Relaxed structures from a DFT study of Si(OEt)4 adsorbed on chlorinated monoclinic HfO2(-111), with 2.3 terminal Cl and 6.9 bridging Cl per nm²

They can include metastable forms and reference structures, such as a clean host or a free molecule. Learned potentials proposed many of the starting structures, and made any amorphous part.

A slab (C8Cl24H20Hf36O64Si), relaxed in r2SCAN+rVV10 with the first 42 atoms held:
153
Lattice="11.8704 0 0 -4.9449 11.0328 0 0 0 35" pbc="T T F"
Cl 4.511 2.11 5
Cl -1.092 5.788 5.001
Cl 5.171 9.465 5
Cl -0.351 2.509 5.469
Cl 5.913 6.187 5.468
Cl 0.31 9.863 5.469
Cl 7.944 3.608 5.684
Cl 2.34 7.286 5.684
Cl -3.265 10.963 5.684
Cl 7.888 0.628 5.99
Cl 2.283 4.305 5.99
Cl -3.322 7.982 5.99
O 10.39 0.469 7.192
Hf 9.594 2.335 7.177
O 4.785 4.146 7.191
Hf 3.989 6.012 7.177
O -0.821 7.824 7.192
Hf -1.616 9.69 7.177
Hf 3.752 2.41 7.281
Hf -1.853 6.087 7.281
Hf 4.412 9.765 7.281
O 4.139 0.48 7.472
O -1.466 4.158 7.473
O 4.799 7.835 7.473
Hf 6.124 0.074 7.667
Hf 0.519 3.752 7.667
Hf 6.784 7.429 7.666
O 1.78 2.051 7.759
O 8.045 5.729 7.76
O 2.44 9.406 7.759
Hf 0.452 0.42 7.875
Hf 6.717 4.098 7.874
Hf 1.112 7.775 7.874
O 5.896 2.092 8.122
O 0.29 5.77 8.122
O 6.556 9.447 8.122
O -0.585 2.196 8.509
O 5.681 5.873 8.509
O 0.076 9.551 8.509
O 8.383 2.891 8.671
O 2.777 6.569 8.671
O -2.828 10.246 8.671
O 3.76 2.921 9.388
O -1.846 6.6 9.389
O 4.42 10.277 9.389
O 6.624 0.19 9.748
O 1.02 3.868 9.747
O 7.284 7.546 9.747
O 0.23 0.289 9.986
O 6.494 3.966 9.985
O 0.89 7.645 9.985
Hf 5.44 2.031 10.284
Hf -0.167 5.71 10.284
Hf 6.098 9.387 10.284
O -1.413 4.087 10.45
O 4.851 7.765 10.448
O 4.191 0.409 10.451
Hf -0.273 2.315 10.623
Hf 5.993 5.993 10.622
Hf 0.387 9.67 10.623
Hf 8.527 3.478 10.666
Hf 2.923 7.156 10.666
Hf -2.682 10.831 10.667
O 9.673 1.692 10.827
O 4.067 5.369 10.829
O -1.538 9.046 10.831
Hf 8.43 0.062 10.982
Hf 2.824 3.738 10.98
Hf -2.782 7.416 10.982
O 1.755 1.819 11.296
O 8.02 5.498 11.294
O 2.415 9.176 11.296
O 7.24 1.908 11.514
O 1.633 5.587 11.515
O -3.973 9.264 11.519
O 4.495 2.839 11.884
O -1.108 6.519 11.884
O 5.157 10.198 11.886
O -0.123 2.904 12.643
O 6.142 6.586 12.638
O 0.535 10.26 12.644
O 8.846 3.588 12.748
O 3.242 7.265 12.749
O -2.367 10.941 12.753
O 7.974 0.001 13.147
O 2.372 3.678 13.144
O -3.235 7.356 13.148
Hf 1.544 1.679 13.412
Hf 7.811 5.354 13.413
Hf 2.209 9.034 13.413
O 0.207 0.057 13.514
O 6.47 3.734 13.497
O 0.869 7.417 13.507
Hf 7.732 2.024 13.571
Hf 2.129 5.702 13.565
Hf -3.481 9.377 13.573
O 9.718 1.621 13.801
O 4.111 5.299 13.81
O -1.497 8.977 13.816
Hf 4.498 3.368 13.988
Hf -1.103 7.046 13.991
Hf 5.158 10.725 13.996
O 3.458 1.629 14.121
Hf -1.357 3.444 14.137
O -2.143 5.308 14.12
Hf 4.915 7.119 14.137
O 4.124 8.984 14.119
Hf -0.695 10.799 14.138
Cl 0.386 5.14 15.249
Cl 5.979 1.469 15.26
Cl 6.646 8.821 15.274
Cl 0.309 2.168 15.612
Cl 6.578 5.84 15.591
Cl 0.978 9.528 15.608
Cl 8.576 3.254 15.789
Cl 2.985 6.934 15.813
Cl -2.617 10.609 15.82
Cl 3.785 3.666 16.294
Cl -1.777 7.338 16.301
Cl 4.442 11.029 16.293
H -1.357 4.652 17.553
H 6.438 3.302 17.817
H 7.663 7.519 17.838
H 1.092 4.263 18.036
H 6.967 1.646 18.174
H 5.28 6.73 18.157
H -1.091 3.155 18.469
C -1.01 4.248 18.514
O 7.637 5.589 18.49
C 6.795 2.635 18.611
C 7.343 6.967 18.727
C 0.412 4.682 18.782
H 0.492 5.77 18.755
C 5.864 7.148 18.98
O 8.066 3.086 19.076
H 5.618 8.208 19.077
H 4.828 2.166 19.331
Si 8.397 4.609 19.536
O -1.852 4.738 19.556
H 7.928 7.341 19.574
C 5.769 2.558 19.721
H 0.733 4.336 19.765
H 5.569 6.637 19.898
H 5.578 3.548 20.142
H 6.116 1.904 20.523
O 7.88 5.017 21.021
H 9.026 3.587 22.007
H -1.652 5.774 22.133
C 8.48 4.514 22.218
C -2.466 5.548 22.822
H 7.665 4.27 22.904
H 8.857 6.468 23.031
H -2.041 5.178 23.757

A slab (C8Cl24H20Hf36O64Si), relaxed in r2SCAN+rVV10 with the first 42 atoms held:
153
Lattice="11.8704 0 0 -4.9449 11.0328 0 0 0 35" pbc="T T F"
Cl 4.511 2.11 5
Cl -1.092 5.788 5.001
Cl 5.171 9.465 5
Cl -0.351 2.509 5.469
Cl 5.913 6.187 5.468
Cl 0.31 9.863 5.469
Cl 7.944 3.608 5.684
Cl 2.34 7.286 5.684
Cl -3.265 10.963 5.684
Cl 7.888 0.628 5.99
Cl 2.283 4.305 5.99
Cl -3.322 7.982 5.99
O 10.39 0.469 7.192
Hf 9.594 2.335 7.177
O 4.785 4.146 7.191
Hf 3.989 6.012 7.177
O -0.821 7.824 7.192
Hf -1.616 9.69 7.177
Hf 3.752 2.41 7.281
Hf -1.853 6.087 7.281
Hf 4.412 9.765 7.281
O 4.139 0.48 7.472
O -1.466 4.158 7.473
O 4.799 7.835 7.473
Hf 6.124 0.074 7.667
Hf 0.519 3.752 7.667
Hf 6.784 7.429 7.666
O 1.78 2.051 7.759
O 8.045 5.729 7.76
O 2.44 9.406 7.759
Hf 0.452 0.42 7.875
Hf 6.717 4.098 7.874
Hf 1.112 7.775 7.874
O 5.896 2.092 8.122
O 0.29 5.77 8.122
O 6.556 9.447 8.122
O -0.585 2.196 8.509
O 5.681 5.873 8.509
O 0.076 9.551 8.509
O 8.383 2.891 8.671
O 2.777 6.569 8.671
O -2.828 10.246 8.671
O 3.76 2.921 9.388
O -1.846 6.599 9.389
O 4.42 10.276 9.389
O 6.624 0.189 9.747
O 1.02 3.868 9.747
O 7.284 7.546 9.748
O 0.23 0.288 9.986
O 6.495 3.966 9.985
O 0.89 7.645 9.985
Hf 5.44 2.032 10.283
Hf -0.168 5.711 10.285
Hf 6.099 9.387 10.284
O -1.413 4.087 10.45
O 4.192 0.409 10.452
O 4.852 7.764 10.45
Hf -0.273 2.316 10.622
Hf 5.994 5.993 10.622
Hf 0.388 9.67 10.623
Hf 8.528 3.477 10.666
Hf 2.923 7.155 10.667
Hf -2.682 10.831 10.667
O 9.673 1.691 10.826
O 4.067 5.369 10.829
O -1.538 9.047 10.829
Hf 8.43 0.062 10.983
Hf 2.823 3.74 10.979
Hf -2.781 7.416 10.983
O 1.755 1.819 11.294
O 8.021 5.498 11.294
O 2.415 9.175 11.297
O 7.239 1.907 11.514
O 1.633 5.588 11.517
O -3.972 9.262 11.519
O 4.495 2.842 11.883
O -1.106 6.523 11.885
O 5.157 10.198 11.885
O -0.122 2.905 12.64
O 6.144 6.585 12.639
O 0.537 10.259 12.644
O 8.847 3.586 12.747
O 3.241 7.265 12.751
O -2.367 10.94 12.752
O 7.975 0.001 13.148
O 2.371 3.679 13.142
O -3.234 7.355 13.148
Hf 1.546 1.678 13.409
Hf 7.815 5.353 13.413
Hf 2.209 9.034 13.413
O 0.209 0.055 13.513
O 6.471 3.734 13.497
O 0.87 7.415 13.513
Hf 7.734 2.024 13.572
Hf 2.128 5.701 13.57
Hf -3.479 9.376 13.574
O 9.72 1.621 13.802
O 4.112 5.3 13.809
O -1.495 8.978 13.812
Hf 4.499 3.369 13.984
Hf -1.104 7.047 13.997
Hf 5.16 10.725 13.995
O 3.461 1.629 14.113
Hf -1.354 3.442 14.137
O -2.136 5.306 14.112
Hf 4.915 7.12 14.136
O 4.125 8.984 14.119
Hf -0.695 10.799 14.137
Cl 5.979 1.471 15.261
Cl 0.387 5.146 15.265
Cl 6.647 8.82 15.274
Cl 0.316 2.168 15.601
Cl 6.578 5.838 15.593
Cl 0.976 9.528 15.61
Cl 8.575 3.26 15.787
Cl 2.994 6.936 15.818
Cl -2.614 10.614 15.82
Cl 3.761 3.663 16.284
Cl -1.82 7.337 16.291
Cl 4.448 11.031 16.293
H -1.246 4.351 17.541
H 6.234 3.071 17.768
H 7.25 7.343 18.028
H 4.925 0.988 18.176
H 7.308 1.737 18.236
H 5.212 5.841 18.161
H -0.145 2.28 18.518
O 7.847 5.478 18.538
C 6.502 2.392 18.587
H 0.901 3.711 18.591
C -1.21 4.141 18.618
C 7.093 6.648 18.858
C 5.296 1.588 19.011
C -0.026 3.269 18.964
O 9.455 3.473 18.982
C 5.621 6.343 19.041
H -1.139 5.113 19.122
H 5.061 7.267 19.204
H 4.492 2.248 19.338
Si 8.155 4.259 19.567
O 6.967 3.158 19.699
H 5.554 0.915 19.83
H 7.506 7.108 19.761
H 5.464 5.691 19.902
H 0.057 3.146 20.045
O 8.366 4.918 21.035
H 9.628 2.569 21.67
H 7.432 3.581 22.304
C 8.338 4.195 22.266
C 9.572 3.336 22.444
H -1.397 3.947 22.39
H 8.273 4.944 23.059
H 9.548 2.841 23.417

A slab (C8Cl24H20Hf36O64Si), relaxed in r2SCAN+rVV10 with the first 42 atoms held:
153
Lattice="11.8704 0 0 -4.9449 11.0328 0 0 0 35" pbc="T T F"
Cl 4.511 2.11 5
Cl -1.092 5.788 5.001
Cl 5.171 9.465 5
Cl -0.351 2.509 5.469
Cl 5.913 6.187 5.468
Cl 0.31 9.863 5.469
Cl 7.944 3.608 5.684
Cl 2.34 7.286 5.684
Cl -3.265 10.963 5.684
Cl 7.888 0.628 5.99
Cl 2.283 4.305 5.99
Cl -3.322 7.982 5.99
O 10.39 0.469 7.192
Hf 9.594 2.335 7.177
O 4.785 4.146 7.191
Hf 3.989 6.012 7.177
O -0.821 7.824 7.192
Hf -1.616 9.69 7.177
Hf 3.752 2.41 7.281
Hf -1.853 6.087 7.281
Hf 4.412 9.765 7.281
O 4.139 0.48 7.472
O -1.466 4.158 7.473
O 4.799 7.835 7.473
Hf 6.124 0.074 7.667
Hf 0.519 3.752 7.667
Hf 6.784 7.429 7.666
O 1.78 2.051 7.759
O 8.045 5.729 7.76
O 2.44 9.406 7.759
Hf 0.452 0.42 7.875
Hf 6.717 4.098 7.874
Hf 1.112 7.775 7.874
O 5.896 2.092 8.122
O 0.29 5.77 8.122
O 6.556 9.447 8.122
O -0.585 2.196 8.509
O 5.681 5.873 8.509
O 0.076 9.551 8.509
O 8.383 2.891 8.671
O 2.777 6.569 8.671
O -2.828 10.246 8.671
O 3.76 2.921 9.388
O -1.845 6.599 9.388
O 4.42 10.277 9.39
O 6.624 0.19 9.748
O 1.018 3.867 9.748
O 7.284 7.546 9.747
O 0.229 0.289 9.986
O 6.495 3.966 9.985
O 0.89 7.645 9.986
Hf 5.438 2.033 10.284
Hf -0.166 5.71 10.284
Hf 6.098 9.387 10.284
O 4.852 7.765 10.449
O 4.192 0.409 10.452
O -1.413 4.086 10.452
Hf -0.273 2.314 10.623
Hf 5.992 5.993 10.622
Hf 0.388 9.67 10.624
Hf 8.528 3.476 10.667
Hf 2.922 7.156 10.667
Hf -2.682 10.832 10.667
O 9.672 1.691 10.831
O 4.067 5.37 10.826
O -1.538 9.046 10.83
Hf 8.429 0.061 10.983
Hf 2.824 3.741 10.981
Hf -2.781 7.416 10.981
O 1.755 1.819 11.296
O 8.02 5.497 11.294
O 2.415 9.176 11.297
O 7.238 1.907 11.519
O 1.633 5.587 11.515
O -3.972 9.264 11.516
O 4.497 2.845 11.883
O -1.109 6.519 11.884
O 5.157 10.197 11.886
O -0.124 2.902 12.643
O 6.143 6.586 12.638
O 0.537 10.259 12.645
O 3.24 7.265 12.749
O 8.845 3.584 12.752
O -2.366 10.939 12.751
O 7.975 0 13.15
O 2.369 3.679 13.142
O -3.233 7.357 13.144
Hf 1.548 1.678 13.412
Hf 7.81 5.357 13.411
Hf 2.208 9.03 13.416
O 0.208 0.06 13.508
O 6.474 3.736 13.509
O 0.866 7.415 13.506
Hf 7.73 2.023 13.572
Hf 2.128 5.701 13.571
Hf -3.478 9.378 13.569
O 9.714 1.621 13.819
O 4.114 5.301 13.801
O -1.494 8.977 13.816
Hf 4.498 3.37 13.989
Hf -1.107 7.045 13.992
Hf 5.161 10.723 13.992
O 3.466 1.626 14.107
Hf -1.355 3.444 14.136
O -2.146 5.306 14.116
Hf 4.914 7.119 14.138
O 4.125 8.984 14.121
Hf -0.693 10.798 14.139
Cl 5.982 1.479 15.27
Cl 0.375 5.143 15.258
Cl 6.649 8.824 15.259
Cl 0.313 2.169 15.609
Cl 6.58 5.847 15.599
Cl 0.978 9.531 15.612
Cl 8.599 3.26 15.82
Cl 2.971 6.936 15.791
Cl -2.619 10.617 15.816
Cl 3.735 3.664 16.27
Cl -1.816 7.337 16.294
Cl 4.454 11.014 16.3
H 4.861 8.129 17.589
H 6.313 3.764 17.651
H 1.935 5.499 17.915
H 7.338 7.697 17.921
H 7.342 1.566 18.212
H 5.572 1.464 18.326
H 0.532 4.58 18.487
O 5.131 6.304 18.46
C 5.267 7.727 18.524
H 6.804 9.224 18.645
C 6.362 3.424 18.691
C 6.713 8.136 18.701
C 6.465 1.919 18.76
C 1.355 5.229 18.798
H 7.239 3.895 19.154
H 0.934 6.137 19.231
H 4.65 8.132 19.334
H 2.663 3.606 19.357
O 5.175 3.834 19.364
H 7.087 7.801 19.668
H 6.546 1.584 19.795
C 2.234 4.51 19.798
Si 4.819 5.37 19.756
O 3.279 5.364 20.264
H 1.654 4.215 20.677
O 5.712 5.989 20.968
H 6.197 3.501 21.959
H 7.551 4.587 22.313
C 5.623 5.547 22.323
C 6.517 4.349 22.566
H 4.582 5.313 22.567
H 5.932 6.39 22.947
H 6.478 4.054 23.617

A slab (C8Cl24H20Hf36O64Si), relaxed in r2SCAN+rVV10 with the first 42 atoms held:
153
Lattice="11.8704 0 0 -4.9449 11.0328 0 0 0 35" pbc="T T F"
Cl 4.511 2.11 5
Cl -1.092 5.788 5.001
Cl 5.171 9.465 5
Cl -0.351 2.509 5.469
Cl 5.913 6.187 5.468
Cl 0.31 9.863 5.469
Cl 7.944 3.608 5.684
Cl 2.34 7.286 5.684
Cl -3.265 10.963 5.684
Cl 7.888 0.628 5.99
Cl 2.283 4.305 5.99
Cl -3.322 7.982 5.99
O 10.39 0.469 7.192
Hf 9.594 2.335 7.177
O 4.785 4.146 7.191
Hf 3.989 6.012 7.177
O -0.821 7.824 7.192
Hf -1.616 9.69 7.177
Hf 3.752 2.41 7.281
Hf -1.853 6.087 7.281
Hf 4.412 9.765 7.281
O 4.139 0.48 7.472
O -1.466 4.158 7.473
O 4.799 7.835 7.473
Hf 6.124 0.074 7.667
Hf 0.519 3.752 7.667
Hf 6.784 7.429 7.666
O 1.78 2.051 7.759
O 8.045 5.729 7.76
O 2.44 9.406 7.759
Hf 0.452 0.42 7.875
Hf 6.717 4.098 7.874
Hf 1.112 7.775 7.874
O 5.896 2.092 8.122
O 0.29 5.77 8.122
O 6.556 9.447 8.122
O -0.585 2.196 8.509
O 5.681 5.873 8.509
O 0.076 9.551 8.509
O 8.383 2.891 8.671
O 2.777 6.569 8.671
O -2.828 10.246 8.671
O 3.759 2.922 9.389
O -1.846 6.598 9.387
O 4.42 10.277 9.388
O 6.624 0.19 9.747
O 1.019 3.868 9.748
O 7.284 7.545 9.747
O 0.23 0.29 9.986
O 6.495 3.966 9.985
O 0.89 7.644 9.986
Hf 5.438 2.033 10.284
Hf -0.167 5.711 10.283
Hf 6.099 9.387 10.284
O 4.192 0.41 10.45
O -1.413 4.087 10.452
O 4.852 7.764 10.451
Hf -0.272 2.316 10.624
Hf 5.992 5.992 10.622
Hf 0.387 9.671 10.622
Hf 8.528 3.477 10.667
Hf 2.923 7.154 10.668
Hf -2.683 10.834 10.667
O 9.673 1.691 10.83
O 4.067 5.369 10.829
O -1.538 9.048 10.825
Hf 8.43 0.061 10.981
Hf 2.823 3.739 10.983
Hf -2.782 7.419 10.979
O 1.754 1.822 11.298
O 8.021 5.496 11.294
O 2.415 9.174 11.295
O 7.238 1.908 11.516
O 1.633 5.584 11.519
O -3.972 9.265 11.515
O 4.497 2.844 11.885
O -1.108 6.524 11.88
O 5.157 10.198 11.883
O -0.122 2.904 12.646
O 6.143 6.581 12.641
O 0.54 10.264 12.64
O -2.366 10.944 12.748
O 8.846 3.584 12.75
O 3.24 7.261 12.752
O 7.978 0.002 13.145
O -3.236 7.356 13.141
O 2.37 3.678 13.151
Hf 1.549 1.675 13.417
Hf 7.815 5.356 13.41
Hf 2.207 9.034 13.412
O 0.205 0.059 13.506
O 6.474 3.737 13.506
O 0.87 7.412 13.506
Hf 7.733 2.023 13.568
Hf 2.126 5.7 13.574
Hf -3.478 9.378 13.574
O 9.716 1.623 13.818
O 4.11 5.3 13.812
O -1.491 8.979 13.793
Hf 4.502 3.369 13.99
Hf -1.106 7.049 13.983
Hf 5.16 10.724 13.992
O 3.467 1.63 14.119
Hf -1.351 3.443 14.14
O -2.135 5.304 14.104
Hf 4.913 7.122 14.134
O 4.124 8.984 14.112
Hf -0.692 10.797 14.137
Cl 5.992 1.466 15.26
Cl 0.378 5.16 15.282
Cl 6.643 8.82 15.269
Cl 0.317 2.175 15.612
Cl 6.576 5.842 15.604
Cl 0.967 9.516 15.601
Cl 8.591 3.266 15.815
Cl 2.994 6.941 15.813
Cl -2.636 10.618 15.787
Cl 3.79 3.67 16.294
Cl -1.876 7.353 16.255
Cl 4.443 11.014 16.293
H 4.316 1.044 17.603
H 0.783 7.424 17.766
H 6.663 0.118 17.915
H -3.338 9.223 18.175
H 7.848 6.822 18.286
O -0.766 10.221 18.415
C 4.629 0.541 18.523
H 2.161 5.487 18.525
C 6.128 0.638 18.712
H 6.438 1.686 18.709
H -0.155 6.381 18.839
C 0.71 7.051 18.795
H 6.518 7.892 18.775
C 7.514 7.533 19.044
H 2.834 7.009 19.131
C -3.39 8.691 19.131
C 1.978 6.334 19.191
H 4.109 1.031 19.352
O -2.093 8.192 19.459
Si -0.785 9.142 19.632
H 6.425 0.196 19.665
O 0.5 8.152 19.681
H -3.713 9.408 19.895
H 7.447 7.012 20
H 1.902 5.962 20.213
O -0.781 10.016 21.003
C -0.667 9.431 22.302
H 0.28 8.885 22.368
H -1.48 8.711 22.451
H 5.027 0.209 23.185
H 3.269 0.032 23.271
C -0.729 10.528 23.338
H -0.637 10.108 24.341

The free adsorbate (C8H20O4Si), relaxed in r2SCAN+rVV10:
33
C8H20O4Si
Si 0.011 -0.199 -0.279
C -2.561 -2.294 -0.032
C -1.55 -2.224 -1.157
O -0.284 -1.737 -0.709
H -2.772 -1.3 0.365
H -2.185 -2.916 0.782
H -3.496 -2.725 -0.393
H -1.917 -1.584 -1.966
H -1.365 -3.218 -1.57
C 3.904 -0.085 -0.976
C 2.476 -0.439 -1.317
O 1.628 -0.026 -0.243
H 4.574 -0.394 -1.78
H 4.008 0.991 -0.833
H 4.211 -0.585 -0.057
H 2.165 0.06 -2.242
H 2.367 -1.518 -1.468
C -2.351 2.431 -0.697
C -0.943 2.151 -1.17
O -0.748 0.747 -1.358
H -3.076 2.036 -1.41
H -2.523 1.964 0.273
H -2.513 3.507 -0.599
H -0.753 2.63 -2.134
H -0.212 2.543 -0.453
C 0.962 0.783 3.017
C 0.058 -0.263 2.404
O -0.528 0.224 1.194
H 0.403 1.7 3.211
H 1.374 0.423 3.962
H 1.786 1.012 2.342
H 0.617 -1.186 2.21
H -0.765 -0.511 3.079
